Relaxed surfaces of Hf2Al3 (Fdd2)

Miller indices refer to the conventional cell with roughly a = 9.5 Å, b = 13.7 Å, c = 5.5 Å. A slab's termination, or an adsorbate's site, needn't be the most stable one. Unless it was free, the lattice is the bulk crystal's, which may come from another functional.

A (100) slab (18 Al and 12 Hf atoms), relaxed in r2SCAN:
30
Lattice="5.4957 0 0 -2.7478 6.883 0 0 0 28.1546" pbc="T T F"
Al 0.131 5.067 7.476
Hf 2.835 6.095 7.683
Al 2.091 3.358 8.124
Al -0.054 1.889 8.612
Hf 2.752 0.633 8.864
Hf -1.341 4.22 9.871
Al 1.352 5.222 9.885
Al 0.561 0.008 10.508
Hf 1.389 2.669 11.144
Al 4.104 1.642 11.151
Hf 0.017 6.212 12.23
Al 2.718 5.014 12.258
Al -0.687 3.486 12.883
Hf 0.027 0.758 13.504
Al 2.738 1.907 13.55
Al -1.384 5.349 14.605
Hf 1.401 4.199 14.65
Al 3.435 0.045 15.271
Al 1.344 1.572 15.896
Hf 4.139 2.771 15.924
Al -0.018 5.084 17.004
Hf 2.763 6.11 17.011
Al 1.935 3.45 17.647
Hf 2.781 0.779 18.283
Al -0.022 1.781 18.27
Hf -1.37 4.074 19.291
Al 1.32 5.33 19.543
Al -2.03 6.799 20.03
Hf 1.461 2.653 20.471
Al 4.252 1.625 20.679

A (151) slab (30 Al and 20 Hf atoms), relaxed in r2SCAN with the first 16 atoms held:
50
Lattice="5.4834 0 0 -1.4016 13.7382 0 0 0 25.677" pbc="T T F"
Al 2.606 0.385 10.829
Al 2.841 7.865 10.803
Hf 4.254 5.21 11.029
Al 4.441 1.557 12.302
Al -0.16 12.207 12.265
Hf 1.227 9.539 12.499
Hf 1.513 6.205 12.746
Al 2.853 3.607 12.94
Al 4.429 7.398 12.898
Hf 2.592 12.592 13.026
Al 0.111 3.749 13.185
Al 3.959 10.007 13.211
Hf 1.525 1.094 13.412
Al 2.594 8.091 14.648
Al 0.31 11.18 14.685
Hf 3.981 5.423 14.882
Al 1.297 6.69 7.472
Al 4.17 9.699 7.521
Al 0.143 2.019 7.838
Hf 2.6 3.964 7.861
Hf 2.715 0.809 8.15
Al 2.771 11.902 8.096
Al 0.06 11.906 8.247
Hf 3.962 7.074 8.338
Al -0.129 4.566 8.389
Hf 1.451 9.299 8.578
Al 4.026 2.586 9.884
Al 1.674 5.673 9.933
Hf 3.985 13.694 9.988
Hf 4.216 10.335 10.361
Al 1.616 11.51 10.445
Hf 1.272 2.958 10.602
Al 0.099 7.735 10.579
Hf 4.3 2.053 15.119
Al 1.721 3.248 15.268
Al -1.294 13.206 15.332
Hf -0.14 8.433 15.438
Al 1.247 5.84 15.524
Al 1.47 13.376 15.549
Hf 2.85 10.699 15.906
Al -0.073 3.881 17.14
Hf 1.241 1.277 17.199
Al 2.845 7.228 17.156
Hf 0.114 11.758 17.433
Hf 2.694 4.408 17.618
Al 2.971 13.061 17.743
Hf -0.007 6.565 17.888
Al 1.317 9.249 17.92
Al 3.906 1.857 18.015
Al 4.247 9.316 18.039

A (101) slab (30 Al and 20 Hf atoms), relaxed in r2SCAN with the first 16 atoms held:
50
Lattice="5.4834 0 0 0 13.7659 0 0 0 25.4684" pbc="T T F"
Al 2.878 1.579 10.802
Al 0.136 1.863 10.802
Hf 0.173 7.611 10.835
Hf 2.914 9.596 10.835
Al 4.466 0 12.256
Al 1.724 3.441 12.256
Al 5.373 5.304 12.533
Al 2.631 11.903 12.533
Hf 2.641 6.155 12.581
Hf 5.383 11.053 12.581
Hf 1.55 0.728 13.213
Hf 4.291 2.713 13.213
Al 4.255 8.462 13.18
Al 1.513 8.745 13.18
Al 0.359 6.883 14.634
Al 3.101 10.324 14.634
Al 1.494 0.096 7.447
Al 4.235 3.345 7.447
Al 2.567 5.334 7.727
Al 5.308 11.873 7.727
Hf 5.332 5.997 8.013
Hf 2.591 11.21 8.013
Al 1.564 8.404 8.267
Al 4.306 8.803 8.267
Hf 4.152 0.678 8.439
Hf 1.41 2.764 8.439
Al 3.096 6.887 9.872
Al 0.355 10.32 9.872
Hf 4.032 4.181 10.215
Al 1.291 5.024 10.197
Al 4.033 12.183 10.197
Hf 1.29 13.026 10.215
Al 3.972 5.001 14.961
Al 1.231 12.206 14.961
Hf 1.235 4.175 15.054
Hf 3.977 13.032 15.054
Al 0.127 1.591 15.584
Al 2.869 1.851 15.584
Hf 2.942 7.631 15.6
Hf 0.2 9.577 15.6
Al 4.35 3.474 17.207
Hf 5.375 6.216 17.235
Hf 2.634 10.991 17.235
Al 1.609 13.733 17.207
Al 2.584 5.542 17.482
Al 5.325 11.666 17.482
Hf 4.289 0.663 17.86
Hf 1.547 2.779 17.86
Al 1.537 8.381 18.034
Al 4.278 8.827 18.034

A (120) slab (48 Al and 32 Hf atoms), relaxed in r2SCAN:
80
Lattice="5.4957 0 0 0 23.4472 0 0 0 26.1437" pbc="T T F"
Al 1.915 15.059 7.639
Al 1.38 0.288 7.729
Al 4.23 11.912 7.805
Al 0.136 16.789 8.3
Al 2.768 5.08 8.39
Hf 2.738 21.312 8.569
Hf 0.031 9.458 8.678
Al 0.625 19.266 8.81
Hf 4.021 0.789 8.888
Al 3.283 7.524 8.87
Hf 1.323 12.511 8.945
Hf 4.25 14.439 9.147
Al 5.488 21.784 9.105
Hf 1.395 2.759 9.183
Al 2.765 10.044 9.202
Hf 2.869 17.479 9.247
Hf 0.083 5.88 9.414
Al 4.143 3.46 9.874
Al 1.422 15.173 10.138
Al 1.788 23.312 10.283
Al 4.6 11.516 10.363
Al 4.145 19.807 10.467
Al 1.425 8.066 10.644
Hf 0.085 17.455 11.175
Al 5.451 1.428 11.273
Hf 2.81 5.662 11.309
Al 2.782 13.125 11.301
Hf 1.435 20.486 11.375
Hf 4.176 8.733 11.502
Al 0.632 3.888 11.699
Al 3.574 15.579 11.703
Hf 4.117 22.417 11.741
Hf 1.426 10.659 11.839
Hf 2.747 2.012 12.028
Hf 0.074 13.63 12.067
Al 2.788 18.044 12.126
Al 0.009 6.323 12.264
Al 1.32 23.054 12.789
Al 4.113 11.32 12.92
Al 4.827 19.546 12.992
Al 2.079 7.743 13.152
Al 1.365 15.968 13.224
Al 4.068 4.235 13.355
Al 2.757 20.965 13.88
Al 0.04 9.244 14.018
Hf 5.494 1.83 14.116
Hf 2.822 13.659 14.077
Hf 4.173 16.629 14.304
Hf 1.369 4.872 14.403
Al 0.826 11.709 14.441
Al 3.38 23.401 14.444
Hf 1.428 18.556 14.642
Hf 4.183 6.802 14.768
Al 0.034 14.164 14.843
Hf 0.062 21.627 14.834
Al 2.703 2.414 14.87
Hf 2.833 9.834 14.968
Al 4.172 19.223 15.5
Al 1.397 7.481 15.676
Al 1.853 15.772 15.78
Al 4.536 3.977 15.86
Al 4.17 12.115 16.005
Al 1.396 0.381 16.27
Hf 2.831 21.408 16.729
Hf 0.121 9.809 16.897
Al 0.017 17.245 16.942
Hf 4.143 1.083 16.96
Al 2.74 5.505 17.039
Hf 1.502 12.849 16.997
Hf 4.071 14.777 17.199
Hf 1.273 3.053 17.255
Al 3.372 8.023 17.334
Al 0.535 19.765 17.273
Hf 2.779 17.83 17.465
Hf 5.486 5.977 17.575
Al 2.884 10.499 17.844
Al 0.021 22.208 17.753
Al 1.483 15.377 18.338
Al 4.128 3.553 18.414
Al 4.663 12.229 18.505

A (111) slab (18 Al and 12 Hf atoms), relaxed in r2SCAN with the first 10 atoms held:
30
Lattice="5.4834 0 0 -1.377 7.2821 0 0 0 27.1655" pbc="T T F"
Al 0.124 1.002 11.995
Al 2.865 1.27 12.088
Hf 1.252 3.646 12.275
Al 3.983 4.466 12.507
Al 0.335 6.317 12.854
Al 4.454 2.287 13.977
Hf 2.902 6.693 13.996
Hf 1.537 1.287 14.644
Al 2.619 3.958 14.847
Hf -0.113 4.746 15.17
Al 2.849 2.715 7.44
Al 0.112 2.972 7.52
Al 1.161 5.905 7.906
Hf 3.931 5.293 8.025
Al 4.244 0.61 8.243
Hf 1.414 0.949 9.315
Al 1.699 3.83 9.527
Hf 4.287 2.852 10.14
Al -0.099 5.537 10.392
Hf 2.628 6.306 10.673
Al 1.462 6.802 16.537
Al -1.202 7.075 16.624
Hf 3.981 2.126 16.842
Al 1.245 2.83 17.048
Al 3.063 4.827 17.237
Hf 0.141 5.087 18.449
Al 1.71 0.7 18.761
Hf 2.965 6.928 19.116
Al -0.12 2.456 19.502
Hf 2.658 3.402 19.513

A (131) slab (24 Al and 16 Hf atoms), relaxed in r2SCAN with the first 15 atoms held:
40
Lattice="5.4834 0 0 1.3524 9.9129 0 0 0 27.5233" pbc="T T F"
Al 2.619 1.356 11.509
Hf 2.902 4.18 11.991
Hf 5.37 1.912 12.155
Hf 5.358 8.736 12.378
Al 2.606 9.361 12.956
Al 3.077 6.753 13.279
Hf 5.644 5.558 13.419
Al 3.089 0.94 14.104
Al 1.501 3.083 14.231
Al 4.242 3.28 14.435
Al 1.242 7.846 14.811
Hf 0.173 0.758 15.293
Hf 3.993 8.403 15.457
Hf 2.629 5.313 15.68
Al 5.36 5.938 16.258
Al 0.166 0.066 7.591
Al 2.888 7.687 7.561
Al 2.881 0.137 7.761
Al 5.435 4.786 8.177
Hf 5.629 7.611 8.629
Hf 2.614 5.315 8.939
Hf 1.273 2.267 9.167
Al 4.001 2.85 9.506
Al 4.437 0.249 9.951
Hf 2.91 8.989 10.168
Al 5.784 4.358 10.808
Al 4.238 6.516 10.931
Al 1.472 6.7 11.131
Al 5.85 3.344 16.62
Hf 2.956 2.121 16.698
Al 1.726 7.455 17.352
Al 5.579 9.543 17.533
Al 2.871 9.783 17.733
Al 4.026 4.387 18.291
Hf 4.265 7.246 18.579
Hf 1.303 5.097 18.732
Hf 5.309 1.805 18.933
Al 2.499 2.534 19.52
Hf 1.487 8.545 19.865
Al 4.373 9.899 19.971

A (110) slab (18 Al and 12 Hf atoms), relaxed in r2SCAN with the first 12 atoms held:
30
Lattice="5.4957 0 0 0 8.3601 0 0 0 26.3132" pbc="T T F"
Al 4.11 4.733 11
Hf 2.783 7.255 11.407
Al 5.484 8.18 12.063
Al 2.042 1.487 12.428
Al 0.668 5.667 12.428
Al 5.484 3.153 12.792
Hf 2.783 4.078 13.448
Al 4.11 6.6 13.856
Hf 4.157 1.098 14.275
Hf 1.409 7.543 14.487
Al 1.362 2.04 14.906
Hf 0.035 4.562 15.314
Hf 5.437 1.472 7.809
Al 2.693 2.562 8.093
Al 3.127 8.292 8.424
Al 4.794 4.102 8.452
Al 2.772 5.758 8.86
Hf 5.472 6.88 9.472
Al 1.383 0.969 10.03
Hf 1.383 3.814 10.355
Hf 4.147 1.849 10.593
Al 2.725 5.479 15.929
Al 3.382 3.017 16.254
Al 4.723 7.18 16.302
Al 2.752 0.527 16.813
Hf 0.019 1.386 17.295
Al 1.466 3.928 17.939
Hf 1.362 6.761 18.033
Hf 4.295 4.895 18.207
Al 4.192 7.666 18.837

A (331) slab (30 Al and 20 Hf atoms), relaxed in r2SCAN with the first 15 atoms held:
50
Lattice="8.3601 0 0 -2.6934 9.1224 0 0 0 25.845" pbc="T T F"
Al 6.6 3.537 10.885
Al -1.207 8.95 11.063
Hf 1.098 3.675 11.284
Al 5.487 5.684 12.207
Hf 1.385 8.718 12.302
Hf 7.543 1.282 12.652
Hf 4.562 2.878 12.811
Al 2.973 5.225 12.828
Al 0.46 5.996 12.866
Al 2.04 1.504 13.011
Al 3.907 7.693 13.238
Al 7.153 3.984 13.416
Hf -1.596 7.831 13.638
Al 5.487 0.718 14.561
Hf 1.385 3.752 14.656
Al -0.188 6.461 7.475
Hf 6.795 0.397 7.773
Hf 1.824 2.155 8.12
Al 4.718 2.237 8.15
Al 5.616 6.163 8.076
Al 3.09 6.781 8.064
Hf 7.251 3.709 8.199
Al -1.635 8.531 8.445
Al 1.397 4.849 8.685
Hf 1.157 8.652 8.955
Hf 4.08 4.545 9.824
Al -0.186 1.542 9.909
Hf -0.822 6.262 10.331
Al 5.672 1.093 10.441
Hf 4.587 7.859 10.417
Al 3.185 1.85 10.524
Al 2.059 6.464 10.642
Hf 4.799 5.427 15.045
Al 2.98 0.212 15.188
Al 0.484 1.059 15.222
Hf 1.91 6.977 15.245
Al -0.687 5.663 15.363
Al 3.928 2.691 15.577
Al 4.515 8.216 15.695
Hf 6.779 2.854 16.047
Al 2.791 4.787 17.011
Hf -1.332 7.924 17.008
Hf 4.815 0.356 17.317
Hf 1.926 1.989 17.441
Al 0.31 4.453 17.451
Al 6.159 5.247 17.69
Al 7.691 0.683 17.832
Al 4.635 3.174 18.074
Al 1.16 6.955 18.096
Hf 4.018 7.095 18.089

A (010) slab (24 Al and 16 Hf atoms), relaxed in r2SCAN with the first 16 atoms held:
40
Lattice="5.4957 0 0 0 9.4904 0 0 0 28.7659" pbc="T T F"
Hf 2.783 1.742 12.398
Hf 0.035 6.487 12.398
Al 1.362 4.099 13.249
Al 4.11 8.845 13.249
Al 5.484 1.727 13.532
Al 2.736 6.472 13.532
Hf 4.157 4.115 14.383
Hf 1.409 8.86 14.383
Al 2.042 2.373 15.111
Al 4.79 7.118 15.111
Hf 4.157 0.63 15.84
Hf 1.409 5.376 15.84
Al 5.484 3.018 16.69
Al 2.736 7.764 16.69
Al 1.362 0.646 16.974
Al 4.11 5.391 16.974
Hf 4.088 8.594 7.843
Al 4.505 1.973 8.027
Al 1.6 7.257 7.976
Hf 1.433 0.579 8.983
Hf 4.116 5.534 8.976
Al 2.76 3.013 9.72
Al 1.348 5.391 9.925
Al 0.032 7.76 9.962
Al 4.123 0.63 10.181
Hf 0.036 3.011 10.894
Hf 2.792 7.72 10.882
Al 3.357 4.763 11.62
Al 0.73 0.007 11.709
Hf 0.05 7.686 17.773
Hf 2.765 3.039 17.868
Al 0.571 4.759 18.535
Al 3.518 9.43 18.693
Hf 0.067 1.875 19.27
Hf 2.748 6.397 19.252
Al 1.275 8.9 19.998
Al 4.184 4.077 20.396
Al 0.088 6.504 20.439
Al 2.749 1.69 20.479
Hf 1.463 4.088 21.021

A (011) slab (30 Al and 20 Hf atoms), relaxed in r2SCAN with the first 18 atoms held:
50
Lattice="7.4112 0 0 0 9.4904 0 0 0 26.5891" pbc="T T F"
Hf 2.332 4.115 11.056
Hf 6.037 7.748 11.056
Al 7.108 3.018 11.433
Al 5.126 4.745 11.374
Al 1.42 7.118 11.374
Al 3.402 8.845 11.433
Al 6.335 0.646 12.604
Al 2.629 1.727 12.604
Hf 7.371 5.376 13.068
Hf 3.665 6.487 13.068
Hf 5.018 3.003 13.608
Hf 1.313 8.86 13.608
Al 4.107 0 13.926
Al 0.401 2.373 13.926
Al 2.383 4.099 13.985
Al 6.089 7.764 13.985
Al 5.316 5.391 15.156
Al 1.61 6.472 15.156
Al 1.034 0.662 7.51
Al 4.74 1.711 7.51
Hf 1.985 5.304 8.138
Hf 5.691 6.559 8.138
Hf 7.126 2.997 8.597
Hf 3.421 8.866 8.597
Al 2.457 2.413 8.713
Al 6.162 9.45 8.713
Al 4.474 4.082 8.792
Al 0.768 7.781 8.792
Al 7.343 5.403 10.084
Al 3.637 6.46 10.084
Hf 1.006 0.645 10.501
Hf 4.712 1.728 10.501
Hf 6.323 0.644 15.669
Hf 2.617 1.728 15.669
Hf 0.313 4.06 16.218
Hf 4.019 7.803 16.218
Al 3.12 4.838 16.428
Al 6.825 7.025 16.428
Al 5.019 3.055 16.511
Al 1.313 8.808 16.511
Al 4.268 0.69 17.857
Al 0.562 1.683 17.857
Hf 5.346 5.441 18.192
Hf 1.64 6.422 18.192
Hf 2.905 3.201 18.565
Hf 6.61 8.662 18.565
Al 5.742 2.607 18.998
Al 2.036 9.256 18.998
Al 0.343 4.205 19.226
Al 4.048 7.658 19.226

A (311) slab (24 Al and 16 Hf atoms), relaxed in r2SCAN with the first 17 atoms held:
40
Lattice="7.4112 0 0 3.0565 9.0073 0 0 0 24.9843" pbc="T T F"
Al 2.753 5.681 10.67
Hf 1.997 0.865 10.846
Al 3.458 3.222 11.434
Hf 5.388 6.58 11.403
Hf 5.703 1.451 11.791
Hf 8.075 3.825 11.803
Al 2.999 8.105 11.959
Al 8.182 6.641 12.107
Al 5.44 4.082 12.933
Al 6.705 8.675 12.878
Al 0.715 1.343 13.359
Hf 3.016 5.534 13.535
Hf 3.35 2.241 14.092
Al 4.477 7.891 14.123
Hf 6.722 6.12 14.48
Hf 9.094 8.494 14.491
Al 8.373 3.767 14.648
Al 6.393 3.74 7.628
Al 7.754 8.297 7.582
Al 1.902 0.911 7.966
Hf 4.06 5.169 8.27
Hf 4.441 1.95 8.739
Al 5.47 7.519 8.7
Al 1.979 3.408 9.113
Hf 7.753 5.832 9.099
Hf 10.152 8.145 9.115
Al 7.205 1.981 9.454
Al 5.718 4.007 10.228
Al 7.448 8.424 10.229
Al 6.16 2.334 14.702
Al 4.634 4.305 15.614
Al 6.372 8.814 15.605
Al 9.216 5.977 16.131
Hf 0.838 1.191 16.239
Hf 4.516 6.934 16.686
Al 2.496 3.442 16.866
Hf 4.86 1.658 16.975
Hf 7.046 4.147 17.037
Al 7.273 7.239 17.412
Al 9.606 8.407 17.499

A (001) slab (24 Al and 16 Hf atoms), relaxed in r2SCAN with the first 15 atoms held:
40
Lattice="8.3601 0 0 -2.9734 7.8135 0 0 0 25.2974" pbc="T T F"
Al -1.487 3.907 10.928
Al 3.247 1.428 11.622
Al 2.14 6.386 11.622
Hf 0.389 1.848 11.668
Hf 4.998 5.966 11.668
Al 2.693 3.907 12.302
Al 6.694 0.365 12.996
Hf 5.285 2.886 13.042
Hf 0.102 4.928 13.042
Al -1.307 7.449 12.996
Al 4.18 0 13.676
Hf 2.304 2.059 14.416
Al -0.553 2.479 14.37
Al 5.94 5.335 14.37
Hf 3.082 5.755 14.416
Al 6.675 0.435 7.479
Al -1.288 7.378 7.479
Hf 5.076 2.819 7.712
Hf 0.31 4.994 7.712
Al 4.18 0 8.064
Al -0.62 2.539 8.784
Al 6.007 5.275 8.784
Hf 2.286 2.093 8.913
Hf 3.101 5.721 8.913
Al 0 0 9.528
Hf 5.754 1.049 10.291
Al 4.359 3.543 10.294
Al 1.027 4.27 10.294
Hf -0.367 6.765 10.291
Al 0 0 14.894
Al 4.417 3.52 15.749
Al 0.97 4.293 15.749
Hf 5.87 0.959 15.794
Hf -0.484 6.855 15.794
Al -1.487 3.907 16.527
Hf 0.536 1.622 16.979
Hf 4.851 6.192 16.979
Al 3.337 1.322 17.209
Al 2.049 6.491 17.209
Al 2.693 3.907 17.687
